Computed properties of LiIrTe2 (P63/mmc)

This crystal was modelled from CsIrS2 (P63/mmc; itself a constructed crystal) by replacing S by Te, then replacing Cs by Li.

Method
The geometry is from r2SCAN (our DFT code, 500 eV cutoff) under symmetry constraints. Single-point runs followed with the hybrid HSE06 (VASP).

Computing times, on virtual CPUs of a shared AMD EPYC server
Method | k-points | One run
r2SCAN (our DFT code) | 8×8×2 | 43 s on 1 CPU
SCAN (GPAW) | 8×8×2 | not given
DSH (our DFT code) | 4×4×1 | 43 s on 1 CPU
HSE06 (VASP) | 4×4×1 | not given
One run is the wall time to compute the 8-atom cell from scratch, at fixed geometry with those k-points, plus any analysis of its bands, orbitals and charges, which differs between methods. One run of DSH (our DFT code) leaves out the run for its permittivity. Semilocal runs correct the energies, forces and stresses of HSE06 (VASP) for a coarse k-mesh, and a single run's time leaves them out.

A machine-learned potential finds that this structure, once disturbed, distorts and gains at least 89 meV per atom. Spin-orbit coupling is left out of the properties listed below, though the crystal holds Ir and Te. The HSE06 k-mesh is coarse, which can put its gap about 0.05 eV off.

Properties
Property | Method and value
Band gap (eV) | r2SCAN gives 0.60, HSE06 gives 0.91
Formation energy (eV/atom) | r2SCAN gives −0.461
Volume per atom (Å³) | r2SCAN gives 24.45
Harmonic-mean electron mass (m_e) | r2SCAN gives 0.476, HSE06 gives 0.448

In r2SCAN the gap is indirect; the valence edge is mainly Te p; the conduction edge is mainly Ir d, Li s and Te p. In Quantum ESPRESSO, PBEsol gives a formation energy of −0.304 eV/atom (while in our DFT code it gives −0.353 eV/atom). Local-orbital PBEsol in the program CP2K disagrees on the formation energy, giving −0.248 eV/atom. vdW-DF3-opt2 typically makes a semiconductor's gap 1.2 eV too narrow. VdW-DF3-opt2 in the program Quantum ESPRESSO disagrees on the band gap, giving 0.24 eV.

Stability
At 0 K, r2SCAN finds it unstable, with imaginary vibration at the zone centre (down to 64i cm⁻¹).

Structure
The crystal is hexagonal (P63/mmc). Its primitive cell in JSON:
{"lattice_angstrom": [[4.0002, 0.0, 0.0], [-2.0001, 3.4643, 0.0], [0.0, 0.0, 14.1126]], "species": ["Te", "Te", "Te", "Te", "Li", "Li", "Ir", "Ir"], "fractional": [[0.3333, 0.6667, 0.5966], [0.6667, 0.3333, 0.4034], [0.6667, 0.3333, 0.0966], [0.3333, 0.6667, 0.9034], [0.3333, 0.6667, 0.25], [0.6667, 0.3333, 0.75], [0.0, 0.0, 0.0], [0.0, 0.0, 0.5]]}